Relaxed structures: P4/nmm HfSiS(001) on Pnma TlF3(010)

7 cells of HfSiS(001) on 3 of TlF3(010), with [210] along [101]; the film is strained by +1.5% and −4.0% in the plane and +1.5% along its normal. The learned potential PET-MAD placed the film on the substrate, for up to three pairs of terminations. DFT then relaxed up to 6 Å on each side of the interface, with the rest of the substrate held and the rest of the film rigid, and the same atoms of each slab alone.

The interface (108 F, 28 Hf, 28 S, 28 Si and 36 Tl atoms), relaxed in r2SCAN+rVV10:
228
Lattice="4.6944 5.9788 0 -9.3887 5.9788 0 0 0 50.4" pbc="T T F"
F -0.834 0.972 7.011
F -6.203 3.962 7.008
F -1.508 3.962 7.008
F -5.528 6.951 7.011
F -0.833 6.951 7.011
F -6.203 9.941 7.008
F -3.993 3.237 8.129
F 0.702 3.237 8.129
F -7.741 6.227 8.123
F -3.046 6.227 8.123
F 1.648 6.227 8.123
F -3.993 9.216 8.129
Tl -2.074 2.244 8.275
Tl -4.962 5.232 8.277
Tl -0.268 5.232 8.277
Tl -6.769 8.223 8.275
Tl -2.074 8.223 8.275
Tl -4.962 11.211 8.277
F -0.758 0.983 9.611
F -1.59 3.977 9.61
F 3.105 3.977 9.61
F -5.452 6.962 9.611
F -0.758 6.962 9.611
F -1.59 9.955 9.61
F -3.085 2.034 10.475
F -3.954 5.021 10.475
F 0.74 5.021 10.475
F -7.78 8.013 10.475
F -3.085 8.013 10.475
F -3.954 11 10.475
Tl 0.202 0.774 11.775
F -0.571 2.785 11.79
Tl -2.548 3.764 11.774
Tl 2.146 3.764 11.774
F -6.469 5.774 11.791
F -1.775 5.774 11.791
F 2.919 5.774 11.791
Tl -4.492 6.753 11.775
Tl 0.202 6.753 11.775
F -5.266 8.764 11.79
F -0.571 8.764 11.79
Tl -2.548 9.743 11.774
F -3.056 2.001 13.05
F -3.985 4.99 13.05
F 0.709 4.99 13.05
F -7.75 7.98 13.05
F -3.056 7.98 13.05
F -3.985 10.969 13.05
F -0.709 0.988 13.969
F -1.638 3.978 13.969
F 3.056 3.978 13.969
F -5.403 6.967 13.969
F -0.709 6.967 13.969
F -1.638 9.957 13.969
Tl -2.148 2.21 15.249
F -4.129 3.172 15.249
F 0.565 3.172 15.249
Tl -4.893 5.199 15.249
Tl -0.199 5.199 15.249
F -7.607 6.162 15.249
F -2.912 6.162 15.249
F 1.782 6.162 15.249
Tl -6.843 8.188 15.249
Tl -2.148 8.188 15.249
F -4.129 9.151 15.249
Tl -4.893 11.178 15.249
F -0.709 0.988 16.529
F -1.638 3.978 16.529
F 3.056 3.978 16.529
F -5.403 6.967 16.529
F -0.709 6.967 16.529
F -1.638 9.957 16.529
F -3.056 2.001 17.447
F -3.985 4.99 17.447
F 0.709 4.99 17.447
F -7.75 7.98 17.447
F -3.056 7.98 17.447
F -3.985 10.969 17.447
Tl 0.199 0.78 18.727
F -0.565 2.807 18.727
Tl -2.546 3.769 18.727
Tl 2.148 3.769 18.727
F -6.476 5.796 18.727
F -1.782 5.796 18.727
F 2.912 5.796 18.727
Tl -4.495 6.758 18.727
Tl 0.199 6.758 18.727
F -5.26 8.785 18.727
F -0.565 8.785 18.727
Tl -2.546 9.748 18.727
F -3.056 2.001 20.007
F -3.985 4.99 20.007
F 0.709 4.99 20.007
F -7.75 7.98 20.007
F -3.056 7.98 20.007
F -3.985 10.969 20.007
F -0.709 0.988 20.926
F -1.638 3.978 20.926
F 3.056 3.978 20.926
F -5.403 6.967 20.926
F -0.709 6.967 20.926
F -1.638 9.957 20.926
Tl -0.233 5.117 22.148
Tl -4.888 5.213 22.114
Tl -2.226 2.095 22.2
F 1.738 6.007 22.236
Tl -6.752 8.225 22.163
Tl -2.063 8.155 22.235
Tl -4.842 11.176 22.158
F -4.165 3.166 22.269
F -2.972 6.112 22.349
F -3.981 9.19 22.251
F -7.61 6.243 22.415
F 0.661 3.127 22.478
F -1.607 3.838 23.54
F -0.782 6.747 23.475
F -6.134 9.913 23.488
F -0.824 0.759 23.559
F -6.191 4.181 23.553
F -5.342 7.044 23.557
F 1.517 7.796 24.252
F -2.818 8.141 24.463
F -4.027 10.979 24.895
F 1.393 4.971 25.113
Tl 0.89 2.285 25.357
F -3.501 5.49 25.393
Tl -2.711 3.352 25.625
Tl -4.575 7.342 25.705
Tl -2.148 10.069 25.685
F -4.878 3.185 25.781
Tl 3.361 5.235 25.764
F -6.416 6.18 25.842
F -6.031 9.026 25.904
Tl -0.421 6.522 25.992
F -1.487 1.331 26.212
F -0.866 4.091 26.151
F -3.526 8.88 26.76
F -4.884 11.064 27.766
F 0.579 2.416 27.917
F -2.873 3.282 27.864
F -6.202 4.16 27.884
F 1.303 5.79 27.879
F -2.257 6.735 27.922
F -5.377 7.454 27.908
S -1.475 1.174 29.233
S 2.593 3.692 29.177
S -0.815 4.569 29.194
S -4.157 5.385 29.226
S -7.507 6.26 29.184
S -0.137 7.973 29.191
S -3.505 8.87 29.361
Hf 0.553 2.438 29.909
Hf 1.217 5.836 29.904
Hf -2.149 6.692 29.926
Hf -5.497 7.535 29.948
Hf -4.837 10.999 29.919
Hf -2.815 3.281 29.951
Hf -6.167 4.142 29.963
Si 0.206 0.728 32.238
Si -1.134 2.86 32.245
Si -4.487 3.707 32.245
Si 0.877 4.141 32.236
Si -2.475 4.991 32.246
Si 2.888 5.422 32.231
Si -5.831 5.846 32.249
Si -0.462 6.273 32.242
Si -3.818 7.125 32.246
Si 1.548 7.554 32.243
Si -7.173 7.986 32.238
Si -3.154 10.553 32.248
Si -1.804 8.407 32.254
Si -5.164 9.269 32.252
Hf -1.471 1.15 34.417
Hf 2.553 3.713 34.417
Hf -0.8 4.567 34.417
Hf -4.154 5.421 34.417
Hf -7.507 6.275 34.417
Hf -0.13 7.983 34.417
Hf -3.483 8.837 34.417
S 0.54 2.432 35.339
S -2.813 3.286 35.339
S -6.166 4.14 35.339
S 1.211 5.848 35.339
S -2.142 6.702 35.339
S -5.495 7.557 35.339
S -4.824 10.973 35.339
S -1.471 1.151 37.306
S 2.553 3.713 37.306
S -0.8 4.567 37.306
S -4.153 5.421 37.306
S -7.506 6.275 37.306
S -0.129 7.983 37.306
S -3.482 8.838 37.306
Hf 0.541 2.432 38.229
Hf -2.812 3.286 38.229
Hf -6.165 4.14 38.229
Hf 1.212 5.848 38.229
Hf -2.141 6.702 38.229
Hf -5.494 7.556 38.229
Hf -4.824 10.973 38.229
Si 0.205 0.724 40.36
Si -1.137 2.86 40.364
Si -4.49 3.714 40.364
Si 0.875 4.141 40.36
Si -2.478 4.995 40.36
Si 2.887 5.422 40.364
Si -5.831 5.849 40.36
Si -0.466 6.276 40.364
Si -3.819 7.131 40.364
Si 1.546 7.557 40.36
Si -7.172 7.985 40.364
Si -1.807 8.411 40.36
Si -5.16 9.265 40.36
Si -3.148 10.547 40.364
Hf -1.471 1.151 42.486
Hf 2.553 3.714 42.486
Hf -0.8 4.568 42.486
Hf -4.153 5.422 42.486
Hf -7.506 6.276 42.486
Hf -0.13 7.984 42.486
Hf -3.483 8.838 42.486
S 0.539 2.433 43.492
S -2.814 3.287 43.492
S -6.167 4.141 43.492
S 1.21 5.849 43.492
S -2.143 6.704 43.492
S -5.496 7.558 43.492
S -4.825 10.974 43.492

The strained slab of P4/nmm HfSiS(001) alone (28 Hf, 28 S and 28 Si atoms), relaxed in r2SCAN+rVV10:
84
Lattice="4.6944 5.9788 0 -9.3887 5.9788 0 0 0 28" pbc="T T F"
S -1.424 1.172 6.782
S 2.599 3.734 6.782
S -0.754 4.588 6.782
S -4.107 5.442 6.782
S -7.46 6.297 6.782
S -0.083 8.005 6.782
S -3.436 8.859 6.782
Hf 0.588 2.453 7.81
Hf -2.765 3.307 7.81
Hf -6.119 4.161 7.81
Hf 1.258 5.869 7.81
Hf -2.095 6.723 7.81
Hf -5.448 7.578 7.81
Hf -4.777 10.994 7.81
Si 0.252 0.745 9.94
Si -1.089 2.88 9.945
Si -4.442 3.734 9.945
Si 0.923 4.161 9.94
Si -2.43 5.015 9.94
Si 2.935 5.442 9.945
Si -5.783 5.869 9.94
Si -0.418 6.296 9.945
Si -3.771 7.15 9.945
Si 1.594 7.577 9.94
Si -7.125 8.005 9.945
Si -1.759 8.432 9.94
Si -5.112 9.286 9.94
Si -3.101 10.567 9.945
Hf -1.424 1.171 12.094
Hf 2.6 3.734 12.094
Hf -0.753 4.588 12.094
Hf -4.106 5.442 12.094
Hf -7.459 6.296 12.094
Hf -0.083 8.004 12.094
Hf -3.436 8.858 12.094
S 0.588 2.453 13.016
S -2.765 3.307 13.016
S -6.119 4.161 13.016
S 1.258 5.87 13.016
S -2.095 6.724 13.016
S -5.448 7.578 13.016
S -4.777 10.994 13.016
S -1.423 1.172 14.982
S 2.6 3.734 14.982
S -0.753 4.588 14.982
S -4.106 5.442 14.982
S -7.459 6.296 14.982
S -0.082 8.005 14.982
S -3.435 8.859 14.982
Hf 0.589 2.453 15.906
Hf -2.764 3.307 15.906
Hf -6.118 4.161 15.906
Hf 1.259 5.869 15.906
Hf -2.094 6.723 15.906
Hf -5.447 7.578 15.906
Hf -4.776 10.994 15.906
Si 0.252 0.746 18.037
Si -1.089 2.881 18.041
Si -4.443 3.735 18.041
Si 0.923 4.162 18.037
Si -2.43 5.016 18.037
Si 2.934 5.443 18.041
Si -5.784 5.87 18.037
Si -0.419 6.298 18.041
Si -3.772 7.152 18.041
Si 1.593 7.578 18.037
Si -7.125 8.006 18.041
Si -1.76 8.432 18.037
Si -5.113 9.287 18.037
Si -3.101 10.568 18.041
Hf -1.424 1.173 20.163
Hf 2.6 3.735 20.163
Hf -0.753 4.589 20.163
Hf -4.106 5.443 20.163
Hf -7.459 6.297 20.163
Hf -0.082 8.005 20.163
Hf -3.436 8.86 20.163
S 0.587 2.454 21.169
S -2.766 3.308 21.169
S -6.12 4.162 21.169
S 1.257 5.871 21.169
S -2.096 6.725 21.169
S -5.449 7.579 21.169
S -4.778 10.995 21.169
